Relaxed point defects in AlLaN2 (P3121)

Each is one defect in a periodic cell, named by the atoms that it adds and removes. Nearby atoms may have rearranged, and its site needn't be the most stable one. Unless it was free, the lattice is the bulk crystal's, which may come from another functional.

One N vacancy (Al18La18N35, charge +3), loosely relaxed in r2SCAN:
71
Lattice="8.4186 4.8605 0 0 9.721 0 0 0 12.8649" pbc="T T T"
Al 1.615 2.77 0.009
N 6.365 4.258 0.746
N 3.58 9.096 0.789
N 0.738 4.183 0.867
La 7.497 6.368 0.946
La 1.911 6.642 0.964
La 4.621 11.405 1.052
N 4.324 6.321 1.344
N 1.55 1.451 1.384
N 7.133 11.236 1.377
Al 5.163 4.869 2.102
Al 2.385 9.707 2.142
Al 8.18 9.974 2.059
N 1.576 8.198 2.896
N 4.422 3.406 2.954
La 1.933 3.161 3.204
La 4.512 7.927 3.247
La 7.412 12.913 3.25
N 6.385 5.633 3.372
N 3.598 10.301 3.504
N 0.675 5.392 3.595
Al 1.575 6.903 4.294
Al 4.456 11.743 4.293
Al 7.209 6.684 4.556
N 0.492 2.137 5.006
N 3.274 6.907 5.044
N 6.12 11.813 5.086
La 4.674 4.801 5.413
La 1.98 9.721 5.373
La 7.553 9.755 5.514
N 3.29 2.772 5.631
N 0.486 7.684 5.628
N 6.079 7.7 5.571
Al 1.616 2.815 6.433
Al 4.407 7.658 6.415
Al 7.24 12.559 6.44
N 0.766 4.244 7.246
N 6.381 4.291 7.188
N 3.571 9.106 7.195
La 1.824 6.574 7.518
La 4.642 11.406 7.524
La 7.466 6.55 7.643
N 1.523 1.449 7.755
N 4.352 6.321 7.753
N 7.19 11.192 7.783
Al 5.18 4.874 8.563
Al 2.369 9.725 8.553
Al 8.004 9.741 8.615
N 4.362 3.415 9.359
N 1.548 8.268 9.353
N 7.153 8.291 9.397
La 4.63 8.049 9.621
La 1.847 3.182 9.652
La 7.449 12.913 9.659
N 6.383 5.497 9.912
N 3.578 10.346 9.9
N 0.786 5.464 9.961
Al 1.62 6.932 10.707
Al 7.229 6.926 10.731
Al 4.426 11.782 10.713
N 0.481 2.038 11.532
N 3.297 6.966 11.511
N 6.098 11.768 11.506
La 4.723 4.872 11.749
La 1.988 9.725 11.752
La 7.538 9.717 11.765
N 3.283 2.796 12.076
N 6.14 7.631 12.122
N 0.485 7.671 12.069
Al 7.219 12.539 12.829
Al 4.461 7.679 12.858

One N vacancy (Al18La18N35, charge -3), loosely relaxed in r2SCAN:
71
Lattice="8.4186 4.8605 0 0 9.721 0 0 0 12.8649" pbc="T T T"
Al 1.611 2.778 0.028
Al 4.403 7.656 0.016
N 6.363 4.245 0.761
N 3.53 9.08 0.809
N 0.687 4.123 0.914
La 1.675 6.5 1.095
La 7.399 6.618 1.068
La 4.826 11.27 1.142
N 7.503 11.336 1.208
N 1.509 1.391 1.313
N 4.369 6.29 1.313
Al 5.196 4.854 2.119
Al 2.34 9.702 2.148
Al 7.686 9.703 2.172
N 4.416 3.391 2.942
N 1.58 8.218 2.964
La 1.812 3.151 3.193
La 4.677 8.091 3.177
La 7.402 12.796 3.194
N 0.689 5.44 3.523
N 6.366 5.52 3.461
N 3.438 10.391 3.526
Al 1.61 6.877 4.291
Al 7.294 6.891 4.289
Al 4.432 11.768 4.277
N 3.266 6.871 5.136
N 0.498 1.996 5.163
N 6.025 11.868 5.228
La 4.796 4.841 5.322
La 1.945 9.687 5.344
La 7.493 9.776 5.323
N 3.289 2.832 5.648
N 6.101 7.665 5.595
N 0.474 7.613 5.652
Al 4.434 7.656 6.419
Al 1.633 2.805 6.452
Al 7.242 12.542 6.48
N 0.78 4.249 7.236
N 6.447 4.303 7.239
N 3.628 9.14 7.19
La 1.859 6.517 7.472
La 7.465 6.586 7.478
La 4.646 11.442 7.485
N 1.587 1.474 7.825
N 4.403 6.338 7.799
N 7.172 11.197 7.832
Al 5.226 4.877 8.586
Al 2.425 9.725 8.566
Al 8.008 9.731 8.594
N 1.597 8.231 9.266
N 7.165 8.252 9.323
N 4.364 3.419 9.355
La 1.838 3.193 9.68
La 4.654 8.038 9.677
La 7.477 12.904 9.659
N 6.428 5.442 9.938
N 3.608 10.332 9.94
N 0.789 5.461 9.957
Al 1.623 6.95 10.682
Al 7.23 6.92 10.695
Al 4.429 11.799 10.736
N 0.476 2.128 11.497
N 3.271 6.941 11.5
N 6.113 11.794 11.503
La 4.752 4.884 11.831
La 1.973 9.754 11.837
N 6.019 7.63 11.947
N 0.488 7.816 11.921
La 7.515 9.687 11.897
N 3.28 2.802 12.073
Al 7.282 12.616 12.783

One N vacancy (Al18La18N35, charge +1), relaxed in r2SCAN:
71
Lattice="8.4186 4.8605 0 0 9.721 0 0 0 12.8649" pbc="T T T"
Al 1.614 2.791 0.006
Al 4.418 7.658 0.001
N 0.74 4.217 0.823
N 6.381 4.268 0.761
N 3.577 9.112 0.781
La 7.467 6.491 1.012
La 1.805 6.551 1.054
La 4.657 11.393 1.07
N 1.536 1.452 1.369
N 4.315 6.314 1.357
N 7.19 11.22 1.374
Al 5.176 4.868 2.118
Al 2.38 9.719 2.139
Al 7.969 9.732 2.161
N 4.389 3.406 2.936
N 1.576 8.236 2.923
La 1.876 3.188 3.205
La 4.556 7.982 3.218
La 7.442 12.9 3.222
N 6.381 5.563 3.432
N 0.738 5.443 3.537
N 3.587 10.321 3.503
Al 1.606 6.909 4.294
Al 4.442 11.771 4.289
Al 7.241 6.868 4.367
N 0.506 2.098 5.051
N 3.296 6.919 5.062
N 6.117 11.814 5.075
La 4.752 4.848 5.37
La 1.962 9.726 5.361
La 7.573 9.754 5.416
N 3.305 2.795 5.643
N 0.497 7.662 5.647
N 6.096 7.683 5.599
Al 1.627 2.815 6.432
Al 4.423 7.668 6.419
Al 7.24 12.542 6.438
N 0.773 4.252 7.228
N 6.385 4.269 7.205
N 3.574 9.114 7.201
La 1.837 6.557 7.513
La 7.455 6.56 7.539
La 4.644 11.416 7.514
N 1.54 1.458 7.774
N 4.371 6.328 7.77
N 7.174 11.188 7.787
Al 5.188 4.868 8.571
Al 2.376 9.724 8.565
Al 7.997 9.73 8.592
N 4.356 3.409 9.361
N 1.548 8.261 9.352
N 7.157 8.269 9.37
La 4.635 8.041 9.644
La 1.837 3.173 9.653
La 7.45 12.904 9.656
N 6.384 5.477 9.927
N 3.577 10.338 9.92
N 0.773 5.464 9.951
Al 1.619 6.923 10.716
Al 7.228 6.92 10.722
Al 4.426 11.781 10.722
N 0.484 2.059 11.517
N 3.297 6.938 11.499
N 6.102 11.778 11.512
La 4.739 4.865 11.771
La 1.97 9.718 11.779
La 7.554 9.714 11.794
N 3.293 2.783 12.088
N 6.109 7.63 12.101
N 0.488 7.66 12.071
Al 7.229 12.535 12.852

One N vacancy (Al18La18N35, charge -1), relaxed in r2SCAN:
71
Lattice="8.4186 4.8605 0 0 9.721 0 0 0 12.8649" pbc="T T T"
Al 1.606 2.785 0.033
N 6.358 4.319 0.734
N 3.526 9.118 0.759
N 0.695 4.177 0.872
La 1.722 6.532 1.067
La 7.396 6.673 1.097
La 4.747 11.358 1.097
N 1.516 1.435 1.372
N 4.312 6.334 1.358
N 7.384 11.4 1.362
Al 5.174 4.873 2.105
Al 2.377 9.719 2.139
Al 7.803 9.729 2.133
N 4.393 3.397 2.917
N 1.598 8.234 2.948
La 1.813 3.163 3.208
La 4.622 8.016 3.186
La 7.479 12.955 3.209
N 6.356 5.546 3.447
N 0.693 5.441 3.531
N 3.575 10.331 3.507
Al 1.609 6.887 4.293
Al 7.299 6.892 4.306
Al 4.432 11.787 4.281
N 0.518 1.99 5.15
N 3.289 6.894 5.091
N 6.109 11.811 5.071
La 4.774 4.859 5.341
La 1.987 9.703 5.362
La 7.56 9.736 5.364
N 6.115 7.658 5.612
N 3.315 2.798 5.659
N 0.502 7.645 5.655
Al 4.442 7.652 6.425
Al 7.239 12.515 6.431
Al 1.645 2.791 6.458
N 0.783 4.242 7.222
N 6.391 4.246 7.199
N 3.607 9.113 7.203
La 1.849 6.534 7.494
La 7.469 6.545 7.495
La 4.647 11.417 7.515
N 1.584 1.463 7.825
N 4.383 6.311 7.781
N 7.168 11.17 7.79
Al 5.209 4.852 8.57
Al 2.41 9.713 8.578
Al 8.001 9.713 8.582
N 1.567 8.238 9.311
N 7.166 8.24 9.332
N 4.366 3.399 9.369
La 1.831 3.175 9.68
La 4.649 8.023 9.669
La 7.457 12.882 9.658
N 6.427 5.432 9.916
N 3.601 10.319 9.943
N 0.762 5.451 9.957
Al 1.61 6.924 10.698
Al 7.226 6.904 10.705
Al 4.422 11.782 10.744
N 0.468 2.102 11.521
N 3.263 6.916 11.505
N 6.098 11.787 11.541
La 4.757 4.883 11.793
La 1.944 9.74 11.811
La 7.502 9.699 11.833
N 6.019 7.635 11.964
N 0.478 7.726 11.99
N 3.283 2.777 12.097
Al 7.258 12.622 12.833
Al 4.388 7.669 12.862

One N vacancy (Al18La18N35, charge +2, atomic moments summing to 0.4 μB), relaxed in r2SCAN:
71
Lattice="8.4186 4.8605 0 0 9.721 0 0 0 12.8649" pbc="T T T"
Al 1.614 2.786 0.009
N 0.745 4.21 0.842
N 6.38 4.277 0.752
N 3.578 9.108 0.782
La 7.475 6.454 0.996
La 1.852 6.596 1.014
La 4.646 11.395 1.058
N 1.541 1.456 1.379
N 4.32 6.318 1.354
N 7.171 11.238 1.37
Al 5.17 4.867 2.111
Al 2.383 9.715 2.139
Al 8.057 9.842 2.108
N 4.405 3.401 2.939
N 1.578 8.219 2.909
La 1.91 3.181 3.198
La 4.54 7.957 3.227
La 7.433 12.907 3.232
N 6.379 5.588 3.412
N 3.595 10.31 3.501
N 0.706 5.421 3.558
Al 1.592 6.905 4.291
Al 4.451 11.755 4.289
Al 7.221 6.751 4.487
N 0.503 2.117 5.02
N 3.287 6.912 5.051
N 6.121 11.811 5.078
La 4.713 4.823 5.391
La 1.973 9.719 5.361
La 7.564 9.749 5.457
N 3.298 2.782 5.635
N 0.492 7.67 5.637
N 6.091 7.685 5.596
Al 1.622 2.811 6.431
Al 4.414 7.659 6.418
Al 7.24 12.549 6.438
N 0.767 4.244 7.234
N 6.381 4.276 7.2
N 3.573 9.109 7.197
La 1.827 6.563 7.515
La 4.646 11.41 7.52
La 7.462 6.553 7.597
N 1.533 1.452 7.764
N 4.358 6.323 7.763
N 7.181 11.186 7.781
Al 5.181 4.87 8.568
Al 2.374 9.724 8.56
Al 8 9.733 8.6
N 4.355 3.412 9.361
N 1.548 8.264 9.35
N 7.156 8.28 9.386
La 4.631 8.044 9.636
La 1.842 3.178 9.655
La 7.447 12.906 9.655
N 6.385 5.489 9.917
N 3.579 10.342 9.911
N 0.777 5.465 9.954
Al 1.619 6.928 10.711
Al 7.227 6.924 10.733
Al 4.426 11.783 10.718
N 0.481 2.052 11.528
N 3.296 6.95 11.505
N 6.101 11.778 11.51
La 4.734 4.87 11.76
La 1.975 9.724 11.765
La 7.547 9.721 11.78
N 3.289 2.789 12.085
N 6.121 7.633 12.113
N 0.487 7.668 12.067
Al 7.226 12.545 12.84
Al 4.435 7.668 12.862

One N vacancy (Al18La18N35, charge -2, atomic moments summing to 0.4 μB), relaxed in r2SCAN:
71
Lattice="8.4186 4.8605 0 0 9.721 0 0 0 12.8649" pbc="T T T"
Al 1.61 2.779 0.032
Al 4.397 7.663 0.01
N 6.355 4.278 0.746
N 3.529 9.103 0.784
N 0.696 4.151 0.892
La 1.697 6.522 1.079
La 7.399 6.638 1.077
La 4.786 11.318 1.119
N 1.51 1.411 1.346
N 4.343 6.316 1.343
N 7.459 11.369 1.276
Al 5.186 4.864 2.114
Al 2.357 9.708 2.145
Al 7.744 9.709 2.151
N 4.405 3.389 2.925
N 1.574 8.228 2.952
La 1.809 3.158 3.198
La 4.674 8.072 3.18
La 7.437 12.865 3.203
N 0.694 5.44 3.526
N 6.372 5.515 3.458
N 3.499 10.36 3.522
Al 1.61 6.884 4.29
Al 7.297 6.886 4.296
Al 4.421 11.781 4.286
N 3.279 6.888 5.109
N 0.51 1.992 5.152
N 6.058 11.845 5.159
La 4.787 4.854 5.333
La 7.521 9.756 5.339
La 1.964 9.694 5.354
N 6.109 7.655 5.603
N 3.298 2.822 5.655
N 0.484 7.627 5.652
Al 4.438 7.655 6.42
Al 1.635 2.8 6.453
Al 7.239 12.531 6.457
N 0.775 4.245 7.229
N 6.417 4.277 7.22
N 3.619 9.129 7.194
La 1.854 6.523 7.481
La 7.466 6.566 7.488
La 4.647 11.433 7.499
N 1.585 1.47 7.824
N 4.392 6.325 7.79
N 7.17 11.186 7.813
Al 5.216 4.865 8.579
Al 2.419 9.719 8.57
Al 8.001 9.722 8.59
N 1.585 8.234 9.287
N 7.164 8.245 9.329
N 4.363 3.411 9.365
La 1.833 3.185 9.678
La 4.651 8.03 9.674
La 7.467 12.892 9.658
N 6.427 5.437 9.927
N 3.604 10.326 9.941
N 0.775 5.456 9.958
Al 1.618 6.937 10.69
Al 7.229 6.911 10.7
Al 4.426 11.789 10.74
N 0.474 2.116 11.509
N 3.267 6.928 11.505
N 6.107 11.788 11.521
La 4.752 4.883 11.811
La 1.962 9.747 11.822
La 7.509 9.693 11.87
N 6.02 7.628 11.956
N 0.486 7.778 11.953
N 3.287 2.781 12.093
Al 7.272 12.62 12.805

One La vacancy (Al18La17N36, charge -3), loosely relaxed in r2SCAN:
71
Lattice="8.4186 4.8605 0 0 9.721 0 0 0 12.8649" pbc="T T T"
Al 1.602 2.799 0
Al 7.228 12.528 0.018
N 3.527 9.12 0.727
N 0.732 4.245 0.756
N 6.383 4.277 0.763
La 1.846 6.545 1.093
La 7.419 6.6 1.076
La 4.636 11.421 1.121
N 1.498 1.456 1.357
N 4.386 6.352 1.353
N 7.178 11.211 1.381
Al 5.206 4.889 2.149
Al 8.006 9.739 2.146
Al 2.362 9.737 2.164
N 1.565 8.21 2.845
N 4.357 3.459 2.939
N 7.108 8.299 2.89
La 1.813 3.128 3.282
La 4.571 8.118 3.293
N 3.73 10.391 3.286
La 7.498 12.925 3.288
N 0.836 5.468 3.462
N 6.431 5.487 3.489
Al 1.642 6.997 4.307
Al 7.197 6.982 4.273
Al 4.405 11.779 4.273
N 0.396 2.335 5.093
N 3.298 6.859 5.111
N 6.056 11.776 5.093
La 4.756 4.861 5.359
La 7.675 9.72 5.359
N 3.298 2.861 5.608
N 0.399 7.396 5.624
N 6.049 7.673 5.621
Al 1.64 2.728 6.411
Al 4.402 7.67 6.447
Al 7.199 12.462 6.444
N 6.433 4.237 7.226
N 0.836 4.253 7.262
La 7.49 6.527 7.427
La 1.81 6.604 7.439
N 3.735 9.06 7.435
La 4.573 11.333 7.421
N 4.359 6.266 7.773
N 7.114 11.144 7.826
N 1.568 1.52 7.874
Al 5.206 4.836 8.563
Al 2.362 9.713 8.552
Al 8.004 9.704 8.573
N 7.171 8.23 9.331
N 4.38 3.372 9.357
N 1.497 8.271 9.36
La 1.847 3.189 9.626
La 4.633 8.029 9.592
La 7.422 12.855 9.632
N 6.383 5.443 9.952
N 0.729 5.475 9.964
N 3.531 10.323 9.992
Al 1.603 6.924 10.714
Al 7.227 6.916 10.7
Al 4.414 11.769 10.731
N 0.478 2.08 11.501
N 3.285 6.904 11.495
N 6.097 11.785 11.52
La 4.761 4.862 11.791
La 1.931 9.726 11.794
La 7.56 9.72 11.793
N 3.287 2.817 12.089
N 0.477 7.642 12.077
N 6.092 7.662 12.058
Al 4.41 7.679 12.849

One La vacancy (Al18La17N36, charge -2, atomic moments summing to 0.7 μB), loosely relaxed in r2SCAN:
71
Lattice="8.4186 4.8605 0 0 9.721 0 0 0 12.8649" pbc="T T T"
Al 1.604 2.799 0.001
Al 7.228 12.529 0.014
N 3.524 9.115 0.739
N 0.73 4.24 0.763
N 6.386 4.276 0.771
La 1.839 6.535 1.078
La 7.411 6.6 1.068
La 4.639 11.417 1.11
N 1.492 1.453 1.357
N 4.377 6.358 1.361
N 7.181 11.216 1.385
Al 5.2 4.894 2.144
Al 8.001 9.738 2.146
Al 2.357 9.739 2.164
N 1.565 8.207 2.842
N 4.364 3.457 2.94
N 7.103 8.303 2.895
La 7.491 12.956 3.238
La 1.822 3.115 3.271
La 4.571 8.125 3.279
N 3.728 10.394 3.288
N 0.832 5.459 3.47
N 6.41 5.488 3.502
Al 1.631 6.985 4.28
Al 7.198 6.98 4.269
Al 4.415 11.783 4.265
N 0.399 2.324 5.093
N 3.263 6.903 5.139
N 6.075 11.79 5.081
La 4.755 4.869 5.357
La 7.676 9.689 5.38
N 3.318 2.862 5.607
N 0.372 7.365 5.594
N 6.045 7.665 5.621
Al 1.654 2.72 6.405
Al 4.408 7.681 6.455
Al 7.183 12.463 6.455
N 6.419 4.241 7.217
N 0.845 4.248 7.255
La 7.519 6.528 7.439
N 3.741 9.064 7.442
La 4.572 11.34 7.436
La 1.822 6.585 7.467
N 4.354 6.258 7.761
N 7.123 11.143 7.823
N 1.579 1.517 7.869
Al 5.205 4.836 8.568
Al 2.365 9.715 8.563
Al 8.012 9.699 8.57
N 7.176 8.229 9.328
N 1.5 8.264 9.349
N 4.378 3.371 9.355
La 1.844 3.179 9.634
La 4.64 8.037 9.613
La 7.422 12.857 9.653
N 6.386 5.447 9.945
N 0.74 5.475 9.955
N 3.532 10.323 9.994
Al 1.604 6.925 10.714
Al 7.227 6.918 10.7
Al 4.412 11.771 10.734
N 0.473 2.083 11.507
N 3.284 6.907 11.496
N 6.095 11.781 11.522
La 4.768 4.864 11.793
La 1.929 9.732 11.797
La 7.562 9.725 11.789
N 3.289 2.82 12.093
N 0.476 7.645 12.073
N 6.088 7.669 12.056
Al 4.409 7.679 12.852

One Al vacancy (Al17La18N36, charge -3), relaxed in r2SCAN:
71
Lattice="8.4186 4.8605 0 0 9.721 0 0 0 12.8649" pbc="T T T"
Al 7.177 12.494 0.03
N 3.846 9.138 0.626
N 0.714 4.35 0.715
N 6.405 4.264 0.792
La 7.53 6.541 1.074
La 1.807 6.602 1.115
La 4.424 11.303 1.228
N 1.575 1.641 1.293
N 4.317 6.247 1.277
N 7.13 11.194 1.404
Al 5.198 4.86 2.143
Al 7.962 9.722 2.143
N 7.126 8.247 2.879
N 4.318 3.471 3.01
N 1.557 8.084 2.99
La 4.427 8.136 3.059
La 1.809 3.128 3.173
La 7.528 12.908 3.212
N 6.408 5.456 3.494
N 0.72 5.366 3.572
N 3.845 10.3 3.666
Al 1.606 6.815 4.338
Al 7.18 6.95 4.255
Al 4.48 11.846 4.354
N 0.464 2.051 5.052
N 3.284 6.865 5.124
La 2.016 9.706 5.125
N 6.146 11.89 5.117
La 4.784 4.89 5.33
La 7.493 9.733 5.346
N 3.296 2.81 5.695
N 0.517 7.613 5.705
N 6.101 7.639 5.666
Al 1.595 2.784 6.416
Al 4.413 7.662 6.425
Al 7.254 12.542 6.467
N 0.731 4.242 7.2
N 6.414 4.277 7.23
N 3.56 9.107 7.216
La 7.451 6.548 7.482
La 1.833 6.556 7.501
La 4.615 11.408 7.505
N 1.531 1.48 7.812
N 4.371 6.33 7.813
N 7.133 11.18 7.811
Al 5.202 4.861 8.575
Al 2.349 9.721 8.575
Al 7.979 9.72 8.576
N 4.364 3.392 9.333
N 1.527 8.238 9.332
N 7.129 8.259 9.339
La 4.615 8.04 9.647
La 1.832 3.167 9.65
La 7.451 12.897 9.669
N 6.414 5.441 9.923
N 3.557 10.333 9.938
N 0.732 5.474 9.954
Al 1.594 6.937 10.734
Al 7.253 6.9 10.686
Al 4.411 11.782 10.725
N 0.516 2.105 11.448
N 3.294 6.913 11.46
N 6.099 11.803 11.484
La 4.784 4.833 11.82
La 7.488 9.713 11.807
N 3.284 2.862 12.025
N 6.146 7.552 12.04
La 2.014 9.741 12.029
N 0.462 7.673 12.097
Al 1.607 2.909 12.811
Al 4.479 7.594 12.8

One Al vacancy (Al17La18N36, charge -2, atomic moments summing to 0.7 μB), loosely relaxed in r2SCAN:
71
Lattice="8.4186 4.8605 0 0 9.721 0 0 0 12.8649" pbc="T T T"
Al 7.194 12.499 0.017
N 3.788 9.165 0.595
N 0.716 4.207 0.786
N 6.396 4.256 0.792
La 1.798 6.618 1.118
La 7.449 6.566 1.101
La 4.473 11.314 1.218
N 4.331 6.271 1.283
N 1.552 1.717 1.378
N 7.177 11.175 1.37
Al 5.19 4.865 2.149
Al 7.956 9.704 2.166
N 7.073 8.265 2.894
N 4.332 3.471 3.014
N 1.546 8.081 2.966
La 4.41 8.148 3.08
La 7.519 12.909 3.221
La 1.85 3.207 3.275
N 6.416 5.463 3.488
N 0.704 5.375 3.585
N 3.812 10.326 3.633
Al 1.596 6.828 4.339
Al 7.174 6.959 4.261
Al 4.481 11.844 4.355
N 0.458 2.076 5.061
N 3.278 6.864 5.112
La 1.993 9.724 5.132
N 6.141 11.878 5.124
La 4.799 4.896 5.341
La 7.479 9.727 5.373
N 3.286 2.821 5.682
N 0.514 7.633 5.701
N 6.096 7.632 5.675
Al 1.593 2.789 6.43
Al 4.405 7.658 6.419
Al 7.255 12.544 6.469
N 0.739 4.245 7.213
N 6.413 4.275 7.235
N 3.559 9.109 7.196
La 7.452 6.543 7.488
La 1.83 6.558 7.497
La 4.622 11.409 7.497
N 1.535 1.474 7.806
N 4.362 6.323 7.807
N 7.144 11.18 7.812
Al 5.197 4.858 8.576
Al 2.358 9.714 8.553
Al 7.983 9.719 8.584
N 4.365 3.386 9.335
N 1.539 8.247 9.35
N 7.138 8.259 9.355
La 1.844 3.166 9.619
La 4.627 8.027 9.624
La 7.451 12.898 9.661
N 6.399 5.446 9.932
N 3.571 10.326 9.916
N 0.741 5.46 9.962
Al 1.604 6.917 10.728
Al 7.256 6.894 10.695
Al 4.429 11.771 10.715
N 0.53 2.063 11.443
N 3.305 6.915 11.449
N 6.115 11.788 11.48
La 4.771 4.834 11.81
La 7.49 9.711 11.79
La 2.04 9.706 11.889
N 3.306 2.82 12.034
N 6.154 7.565 12.059
N 0.479 7.668 12.091
Al 1.629 2.865 12.758
Al 4.466 7.616 12.795

One interstitial N atom (Al18La18N37, charge +1, atomic moments summing to 1.4 μB), loosely relaxed in r2SCAN:
73
Lattice="8.4186 4.8605 0 0 9.721 0 0 0 12.8649" pbc="T T T"
N 6.334 4.265 0.729
N 0.737 4.242 0.774
N 3.5 9.118 0.76
La 1.63 6.64 1.02
La 4.641 11.345 1.037
La 7.436 6.561 1.064
N 4.598 6.573 1.238
N 7.216 11.199 1.343
N 1.53 1.478 1.386
N 3.82 5.611 1.652
Al 7.971 9.687 2.14
Al 5.306 4.602 2.227
Al 2.332 9.715 2.151
N 1.518 8.234 2.923
N 7.104 8.239 2.905
N 4.482 3.178 2.955
La 1.893 3.208 3.195
La 4.623 8.08 3.313
La 7.454 12.769 3.31
N 6.394 5.412 3.492
N 0.726 5.452 3.506
N 3.546 10.24 3.54
Al 1.622 6.879 4.282
Al 7.228 6.886 4.26
Al 4.437 11.663 4.334
N 0.492 2.084 5.036
N 3.286 6.884 5.072
N 6.101 11.672 5.137
La 4.755 4.811 5.373
La 1.895 9.702 5.367
La 7.589 9.659 5.385
N 3.305 2.751 5.643
N 0.47 7.611 5.633
N 6.077 7.609 5.61
Al 1.621 2.78 6.415
Al 4.411 7.621 6.422
Al 7.226 12.464 6.459
N 0.793 4.228 7.218
N 6.369 4.21 7.211
N 3.567 9.075 7.203
La 1.826 6.526 7.499
La 7.444 6.512 7.481
La 4.636 11.378 7.516
N 1.531 1.428 7.761
N 4.353 6.288 7.774
N 7.166 11.153 7.822
Al 5.174 4.837 8.569
Al 2.358 9.696 8.552
Al 8.004 9.695 8.573
N 1.515 8.249 9.333
N 7.168 8.222 9.314
N 4.338 3.388 9.37
La 1.823 3.149 9.623
La 4.65 8.033 9.568
La 7.418 12.876 9.648
N 0.79 5.438 9.936
N 6.353 5.456 9.94
N 3.55 10.307 9.917
Al 1.599 6.925 10.686
Al 7.209 6.917 10.698
Al 4.401 11.751 10.713
N 0.455 2.068 11.514
N 3.269 6.944 11.498
N 6.068 11.753 11.508
La 1.884 9.754 11.728
La 4.696 4.843 11.752
La 7.569 9.715 11.764
N 0.426 7.68 12.013
N 6.084 7.73 12.014
N 3.275 2.758 12.071
Al 4.392 7.848 12.675
Al 7.178 12.528 12.834
Al 1.603 2.806 12.863

One interstitial N atom (Al18La18N37, charge +3), loosely relaxed in r2SCAN:
73
Lattice="8.4186 4.8605 0 0 9.721 0 0 0 12.8649" pbc="T T T"
Al 4.412 7.69 0.013
Al 7.253 12.566 0.049
Al 1.312 2.771 0.138
N 0.584 4.26 0.801
N 6.371 4.276 0.804
N 3.567 9.158 0.762
La 1.837 6.519 1.087
La 7.298 6.582 1.202
La 4.789 11.278 1.278
N 1.474 1.432 1.367
N 4.364 6.356 1.373
N 7.181 11.245 1.423
Al 2.358 9.719 2.138
Al 5.139 4.858 2.15
Al 7.946 9.758 2.218
N 4.358 3.385 2.942
N 1.578 8.238 2.925
N 7.085 8.315 2.989
La 1.823 3.175 3.266
La 4.583 8.013 3.286
La 7.475 12.97 3.273
N 0.79 5.448 3.523
N 6.336 5.508 3.506
N 3.578 10.352 3.478
Al 1.614 6.909 4.305
Al 7.196 6.942 4.329
Al 4.408 11.786 4.321
N 0.473 2.082 5.077
N 3.276 6.923 5.121
N 6.084 11.809 5.097
La 4.737 4.876 5.394
La 1.929 9.723 5.369
La 7.555 9.733 5.376
N 3.276 2.793 5.647
N 0.475 7.664 5.64
N 6.089 7.664 5.684
Al 1.602 2.811 6.425
Al 7.23 12.541 6.444
Al 4.419 7.67 6.461
N 0.771 4.249 7.249
N 6.395 4.267 7.236
N 3.57 9.128 7.209
La 4.64 11.391 7.428
La 1.831 6.557 7.499
La 7.448 6.582 7.502
N 1.556 1.472 7.79
N 4.35 6.327 7.821
N 7.153 11.208 7.81
Al 5.212 4.88 8.573
Al 2.384 9.731 8.567
Al 7.977 9.745 8.581
N 4.373 3.431 9.393
N 1.568 8.278 9.384
N 7.154 8.297 9.386
La 1.827 3.217 9.542
La 4.644 8.042 9.639
La 7.53 12.945 9.605
N 0.758 5.485 9.947
N 6.461 5.495 9.918
N 3.593 10.333 9.928
Al 4.617 11.701 10.512
Al 1.639 6.909 10.727
Al 7.288 6.962 10.719
N 0.588 2.131 11.451
N 3.305 6.94 11.523
N 6.076 11.858 11.58
La 4.95 5.019 11.751
La 1.936 9.694 11.791
La 7.549 9.753 11.773
N 3.464 2.567 12.045
N 0.478 7.64 12.075
N 6.105 7.59 12.085
N 3.199 3.47 12.801

One interstitial N atom (Al18La18N37, charge -1), loosely relaxed in r2SCAN:
73
Lattice="8.4186 4.8605 0 0 9.721 0 0 0 12.8649" pbc="T T T"
Al 1.654 2.8 0.037
Al 4.427 7.658 0.022
N 6.363 4.298 0.749
N 0.863 4.279 0.823
N 3.515 9.093 0.767
La 1.816 6.607 1.069
La 7.409 6.619 1.07
La 4.758 11.312 1.135
N 4.304 6.279 1.347
N 1.549 1.464 1.387
N 7.372 11.378 1.391
N 6.44 8.682 1.83
Al 5.168 4.843 2.127
Al 7.996 9.787 2.109
Al 2.387 9.732 2.157
N 4.381 3.363 2.918
N 1.583 8.283 2.99
N 7.322 8.259 3.066
La 1.831 3.188 3.194
La 4.635 8.007 3.202
La 7.479 12.936 3.241
N 0.773 5.479 3.53
N 6.336 5.483 3.504
N 3.597 10.323 3.511
Al 1.622 6.914 4.319
Al 4.436 11.772 4.295
Al 7.218 6.855 4.354
N 0.49 2.041 5.093
N 6.115 11.764 5.081
N 3.262 6.874 5.167
La 4.729 4.845 5.377
La 2.003 9.712 5.364
La 7.579 9.713 5.37
N 3.305 2.767 5.663
N 6.108 7.604 5.695
N 0.488 7.671 5.668
Al 1.624 2.785 6.445
Al 7.228 12.507 6.442
Al 4.429 7.633 6.47
N 0.788 4.242 7.228
N 6.357 4.223 7.214
N 3.601 9.11 7.22
La 1.832 6.546 7.503
La 7.456 6.525 7.536
La 4.644 11.398 7.523
N 1.566 1.457 7.815
N 4.355 6.298 7.838
N 7.166 11.159 7.798
Al 5.2 4.837 8.6
Al 2.401 9.71 8.58
Al 7.999 9.705 8.593
N 1.559 8.246 9.336
N 7.174 8.227 9.339
N 4.369 3.38 9.394
La 1.841 3.172 9.675
La 4.644 8.014 9.693
La 7.456 12.854 9.675
N 6.439 5.416 9.932
N 3.598 10.317 9.941
N 0.753 5.454 9.972
Al 1.615 6.924 10.717
Al 7.237 6.899 10.706
Al 4.442 11.756 10.76
N 0.481 2.119 11.538
N 3.274 6.915 11.519
N 6.126 11.738 11.548
La 4.735 4.862 11.814
La 1.964 9.745 11.804
La 7.564 9.668 11.877
N 6.033 7.618 11.962
N 0.489 7.737 12.021
N 3.329 2.739 12.121
Al 7.262 12.591 12.854
